Relaxed structures from a DFT study of a free-standing 1.27 nm thick (100) film of CoAl (Pm-3m); 9 atomic layers, both faces Al-terminated

They can include metastable forms, forms that only their symmetry keeps from distorting, and reference structures, such as a clean host or a free molecule. Many lattices were held, and may come from another functional.

A film (5 Al and 4 Co atoms), relaxed in PBEsol:
9
Lattice="2.8232 0 0 0 2.8232 0 0 0 26.3" pbc="T T F"
Al 1.412 1.412 7.483
Co 0 0 8.81
Al 1.412 1.412 10.303
Co 0 0 11.725
Al 1.412 1.412 13.15
Co 0 0 14.575
Al 1.412 1.412 15.997
Co 0 0 17.49
Al 1.412 1.412 18.817

A film (5 Al and 4 Co atoms, net moment 1.3 μB), relaxed in PBEsol:
9
Lattice="2.8232 0 0 0 2.8232 0 0 0 26.3" pbc="T T F"
Al 1.412 1.412 7.516
Co 0 0 8.825
Al 1.412 1.412 10.308
Co 0 0 11.729
Al 1.412 1.412 13.15
Co 0 0 14.571
Al 1.412 1.412 15.992
Co 0 0 17.475
Al 1.412 1.412 18.784
